Relaxed structures: Pnma PtGe(101) on Fm-3m Cu(111)

2 cells of PtGe(101) on 12 of Cu(111), with [010] along [01-1]; the film is strained by +4.3% and +2.0% in the plane and −2.3% along its normal. The learned potential PET-MAD placed the film on the substrate, for up to three pairs of terminations. DFT then relaxed up to 6 Å on each side of the interface, with the rest of the substrate held and the rest of the film rigid, and the same atoms of each slab alone.

The interface (72 Cu, 24 Ge and 24 Pt atoms), relaxed in r2SCAN+rVV10:
120
Lattice="-3.7859 -6.5574 0 7.5718 -4.3716 0 0 0 36" pbc="T T F"
Cu 1.262 -8.019 6.578
Cu 3.787 -8.019 6.578
Cu -2.523 -5.834 6.578
Cu 0.001 -5.834 6.578
Cu 2.524 -5.834 6.578
Cu 5.048 -5.834 6.578
Cu -1.261 -3.648 6.578
Cu 1.262 -3.648 6.578
Cu 3.786 -3.648 6.578
Cu 6.31 -3.648 6.578
Cu 0.001 -1.462 6.578
Cu 2.525 -1.462 6.578
Cu 3.786 -9.477 8.605
Cu 0 -7.291 8.605
Cu 2.524 -7.291 8.605
Cu 5.048 -7.291 8.605
Cu -1.262 -5.106 8.605
Cu 1.262 -5.106 8.605
Cu 3.786 -5.106 8.605
Cu 6.31 -5.106 8.605
Cu 0 -2.92 8.605
Cu 2.524 -2.92 8.605
Cu 5.048 -2.92 8.605
Cu 1.262 -0.734 8.605
Cu 0.005 -8.741 10.638
Cu 2.529 -8.741 10.638
Cu -3.781 -6.555 10.638
Cu -1.257 -6.555 10.638
Cu 1.267 -6.555 10.638
Cu 3.791 -6.555 10.638
Cu -2.519 -4.369 10.638
Cu 0.005 -4.369 10.638
Cu 2.529 -4.369 10.638
Cu 5.053 -4.369 10.638
Cu -1.257 -2.184 10.638
Cu 1.267 -2.184 10.638
Cu 2.544 -10.208 12.684
Cu -1.24 -8.025 12.685
Cu 1.284 -8.019 12.682
Cu 3.797 -8.026 12.701
Cu -2.51 -5.834 12.669
Cu 0.03 -5.827 12.686
Cu 2.546 -5.838 12.698
Cu 5.066 -5.828 12.703
Cu 1.278 -3.664 12.687
Cu 3.804 -3.655 12.683
Cu -1.25 -3.647 12.665
Cu 0.015 -1.46 12.669
Cu 3.775 -9.483 14.745
Cu -2.547 -7.27 14.718
Cu 0.009 -7.27 14.722
Cu 5.022 -7.271 14.74
Cu -1.281 -5.092 14.69
Cu 6.314 -5.08 14.745
Cu -0.016 -2.9 14.686
Cu 2.516 -2.929 14.726
Cu 5.035 -2.907 14.699
Cu 2.527 -7.265 14.778
Cu 1.28 -5.108 14.773
Cu 3.77 -5.111 14.786
Cu 2.461 -8.733 16.721
Cu -1.278 -6.569 16.72
Cu -2.525 -4.375 16.737
Cu -0.034 -4.35 16.663
Cu 5.01 -4.325 16.734
Cu -1.261 -2.184 16.726
Cu 1.256 -2.165 16.712
Cu 3.787 -2.187 16.711
Cu 1.259 -6.557 16.895
Cu 2.52 -4.368 16.915
Cu 3.806 -6.574 17.005
Cu 7.508 -4.334 16.984
Pt 3.633 -8.672 18.906
Ge -1.698 -5.564 18.898
Pt 5.501 -5.434 18.906
Pt 0.774 -4.866 18.946
Ge 0.148 -2.376 18.887
Pt 2.6 -1.544 18.882
Ge 1.389 -7.418 19.365
Ge 3.292 -4.124 19.383
Ge 4.288 -6.893 20.434
Ge 6.203 -3.626 20.393
Ge -0.133 -4.342 21.195
Pt 3.974 -2.342 21.22
Ge 1.738 -1.052 21.166
Pt 2.12 -5.643 21.282
Pt -2.601 -5.1 21.309
Pt -0.714 -1.832 21.308
Pt 6.135 -3.594 22.839
Ge 1.765 -7.642 22.9
Pt 4.245 -6.875 22.877
Pt -0.434 -6.353 22.853
Ge 3.67 -4.339 22.901
Pt 1.46 -3.067 22.854
Ge -2.74 -5.035 23.704
Ge -0.847 -1.756 23.704
Ge 0.26 -4.562 24.486
Ge 2.153 -1.284 24.486
Pt 5.524 -7.619 25.333
Pt 0.856 -7.1 25.312
Ge 3.324 -6.344 25.278
Pt 7.417 -4.34 25.333
Pt 2.749 -3.821 25.312
Ge 5.217 -3.066 25.278
Pt 2.983 -8.338 26.948
Pt 4.876 -5.059 26.948
Pt 0.088 -4.476 26.894
Pt 1.981 -1.197 26.894
Ge -2.315 -5.275 27.007
Ge -0.422 -1.997 27.007
Ge 0.835 -7.091 27.787
Ge 2.728 -3.812 27.787
Ge 3.773 -6.605 28.824
Ge 5.666 -3.326 28.824
Pt 4.495 -9.207 29.233
Pt 6.388 -5.928 29.233
Pt 1.554 -5.321 29.21
Pt 3.447 -2.042 29.21
Ge -0.694 -4.026 29.447
Ge 1.199 -0.747 29.447

The strained slab of Pnma PtGe(101) alone (24 Ge and 24 Pt atoms), relaxed in r2SCAN+rVV10:
48
Lattice="-3.7859 -6.5574 0 7.5718 -4.3716 0 0 0 24" pbc="T T F"
Ge -1.869 -5.551 6.69
Ge 0.014 -2.267 6.681
Pt 3.487 -8.64 6.949
Pt 5.373 -5.355 6.944
Pt 0.469 -4.707 6.852
Pt 2.356 -1.441 6.852
Ge 1.243 -7.342 7.362
Ge 3.134 -4.061 7.357
Ge 4.121 -6.818 8.33
Ge 6.012 -3.541 8.332
Ge -0.263 -4.278 9.108
Ge 1.627 -1.001 9.107
Pt 1.946 -5.558 9.191
Pt -2.643 -5.092 9.248
Pt 3.839 -2.278 9.191
Pt -0.755 -1.81 9.247
Ge 1.703 -7.606 10.827
Pt 4.196 -6.862 10.782
Pt -0.51 -6.318 10.803
Ge 3.596 -4.327 10.828
Pt 6.088 -3.581 10.784
Pt 1.383 -3.039 10.803
Ge -2.826 -4.997 11.629
Ge -0.933 -1.718 11.629
Ge 0.173 -4.525 12.411
Ge 2.066 -1.246 12.411
Pt 0.77 -7.062 13.236
Ge 3.238 -6.307 13.203
Pt 2.663 -3.784 13.236
Ge 5.131 -3.028 13.203
Pt 5.437 -7.581 13.258
Pt 7.33 -4.303 13.258
Pt 0.001 -4.439 14.818
Pt 1.894 -1.16 14.818
Pt 2.896 -8.301 14.873
Ge -2.402 -5.238 14.932
Pt 4.789 -5.022 14.873
Ge -0.509 -1.959 14.932
Ge 0.749 -7.054 15.712
Ge 2.642 -3.775 15.712
Ge 3.686 -6.568 16.748
Ge 5.579 -3.289 16.748
Pt 1.468 -5.284 17.134
Pt 3.361 -2.005 17.134
Pt 4.409 -9.17 17.157
Pt 6.302 -5.891 17.157
Ge -0.78 -3.989 17.371
Ge 1.113 -0.71 17.371

The interface (72 Cu, 24 Ge and 24 Pt atoms), relaxed in r2SCAN+rVV10:
120
Lattice="-3.7859 -6.5574 0 7.5718 -4.3716 0 0 0 38.4" pbc="T T F"
Cu 1.262 -8.019 7.611
Cu 3.787 -8.019 7.611
Cu -2.523 -5.834 7.611
Cu 0.001 -5.834 7.611
Cu 2.524 -5.834 7.611
Cu 5.048 -5.834 7.611
Cu -1.261 -3.648 7.611
Cu 1.262 -3.648 7.611
Cu 3.786 -3.648 7.611
Cu 6.31 -3.648 7.611
Cu 0.001 -1.462 7.611
Cu 2.525 -1.462 7.611
Cu 3.786 -9.477 9.639
Cu 0 -7.291 9.639
Cu 2.524 -7.291 9.639
Cu 5.048 -7.291 9.639
Cu -1.262 -5.106 9.639
Cu 1.262 -5.106 9.639
Cu 3.786 -5.106 9.639
Cu 6.31 -5.106 9.639
Cu 0 -2.92 9.639
Cu 2.524 -2.92 9.639
Cu 5.048 -2.92 9.639
Cu 1.262 -0.734 9.639
Cu 0.005 -8.741 11.671
Cu 2.529 -8.741 11.671
Cu -3.781 -6.555 11.671
Cu -1.257 -6.555 11.671
Cu 1.267 -6.555 11.671
Cu 3.791 -6.555 11.671
Cu -2.519 -4.369 11.671
Cu 0.005 -4.369 11.671
Cu 2.529 -4.369 11.671
Cu 5.053 -4.369 11.671
Cu -1.257 -2.184 11.671
Cu 1.267 -2.184 11.671
Cu 2.532 -10.199 13.726
Cu -1.248 -8.016 13.699
Cu 1.284 -8.018 13.737
Cu 3.798 -8.011 13.725
Cu -2.523 -5.819 13.696
Cu 0.014 -5.833 13.701
Cu 2.539 -5.831 13.72
Cu 5.057 -5.832 13.725
Cu 3.805 -3.651 13.737
Cu -1.258 -3.639 13.71
Cu 1.278 -3.644 13.701
Cu -0.002 -1.454 13.697
Cu -2.55 -7.265 15.68
Cu -1.272 -5.081 15.724
Cu 1.26 -5.093 15.743
Cu -0.016 -2.905 15.725
Cu 1.261 -9.465 15.83
Cu 3.774 -9.45 15.772
Cu 0.005 -7.3 15.752
Cu 2.544 -7.27 15.801
Cu 5.028 -7.267 15.813
Cu 3.789 -5.115 15.8
Cu 6.291 -5.091 15.774
Cu 2.544 -2.901 15.751
Cu -1.323 -6.578 17.672
Cu 1.257 -2.113 17.674
Cu 3.756 -10.905 17.773
Cu 1.233 -6.553 17.774
Cu -2.514 -4.353 17.821
Cu 0.009 -4.371 17.766
Cu 2.512 -4.336 17.769
Cu -1.266 -2.193 17.824
Cu 2.549 -8.736 17.856
Cu 5.058 -4.386 17.862
Cu 0.032 -8.752 17.978
Cu 3.726 -6.516 18.044
Ge -0.326 -6.228 19.742
Ge 1.432 -3.174 19.739
Ge 4.045 -8.945 20.03
Ge 5.968 -5.604 20.037
Pt 1.105 -0.646 19.988
Pt 1.974 -7.517 20.057
Pt 3.695 -4.528 20.056
Pt -0.987 -3.814 20.072
Ge 4.713 -2.735 21.54
Pt 6.877 -3.982 21.843
Pt 4.813 -7.165 21.869
Ge 2.634 -5.905 21.887
Pt 0.219 -6.848 22.077
Pt 2.243 -3.339 22.076
Ge -0.284 -4.222 22.435
Ge 1.515 -0.888 22.503
Ge 4.247 -9.002 23.466
Ge 6.122 -5.753 23.465
Pt -1.129 -5.887 24.232
Pt 0.732 -2.659 24.23
Ge 1.199 -7.3 24.275
Pt 3.651 -6.488 24.306
Ge 3.124 -3.96 24.274
Pt 5.622 -3.257 24.312
Pt 1.529 -5.266 25.839
Pt 3.422 -1.988 25.839
Pt 4.444 -9.132 25.942
Pt 6.337 -5.853 25.942
Ge -0.686 -3.991 25.978
Ge 1.207 -0.713 25.978
Ge 3.813 -6.582 26.716
Ge 5.706 -3.303 26.716
Ge 0.836 -7.048 27.552
Ge 2.729 -3.769 27.552
Pt 3.034 -8.319 28.319
Pt 4.927 -5.04 28.319
Pt 0.294 -4.542 28.288
Pt 2.187 -1.263 28.288
Ge -2.247 -5.27 28.357
Ge -0.354 -1.991 28.357
Pt 5.624 -7.631 29.721
Pt 7.517 -4.352 29.721
Pt 0.929 -7.101 29.974
Pt 2.822 -3.823 29.974
Ge 3.448 -6.374 30.12
Ge 5.341 -3.095 30.12
Ge 0.403 -4.628 30.765
Ge 2.296 -1.349 30.765

The strained slab of Pnma PtGe(101) alone (24 Ge and 24 Pt atoms), relaxed in r2SCAN+rVV10:
48
Lattice="-3.7859 -6.5574 0 7.5718 -4.3716 0 0 0 25.6" pbc="T T F"
Ge -0.498 -6.279 7.13
Ge 2.195 -3.463 7.108
Ge 6.411 -5.896 7.793
Ge -2.819 -4.94 7.794
Pt -0.217 -3.868 7.919
Pt 1.341 -1.17 7.92
Pt 4.299 -4.676 8.1
Pt 2.654 -8.1 8.319
Pt 0.371 -6.779 9.535
Ge 2.798 -5.985 9.523
Ge 4.68 -2.721 9.524
Pt 5.076 -7.315 9.632
Pt 6.969 -4.032 9.633
Pt 2.195 -3.462 9.667
Ge -0.296 -4.215 10.327
Ge 1.599 -0.931 10.328
Ge 4.326 -9.065 11.227
Ge 6.221 -5.787 11.218
Ge 1.255 -7.289 11.892
Ge 3.142 -4.007 11.92
Pt 3.699 -6.508 11.989
Pt -0.947 -6.022 11.98
Pt 5.586 -3.238 11.989
Pt 0.904 -2.72 12.024
Pt 1.627 -5.319 13.564
Pt 3.52 -2.041 13.564
Pt 4.541 -9.185 13.666
Pt 6.434 -5.906 13.666
Ge -0.588 -4.044 13.703
Ge 1.305 -0.766 13.703
Ge 3.911 -6.635 14.441
Ge 5.804 -3.356 14.441
Ge 0.934 -7.101 15.276
Ge 2.827 -3.822 15.276
Pt 3.132 -8.372 16.043
Pt -1.501 -7.874 16.013
Pt 5.025 -5.093 16.043
Pt 0.392 -4.595 16.013
Ge -2.149 -5.323 16.081
Ge -0.256 -2.044 16.081
Pt -1.85 -3.312 17.445
Pt 0.043 -0.034 17.445
Pt 1.027 -7.155 17.698
Pt 2.92 -3.876 17.698
Ge 3.546 -6.427 17.845
Ge 5.439 -3.148 17.845
Ge 0.501 -4.681 18.49
Ge 2.394 -1.402 18.49
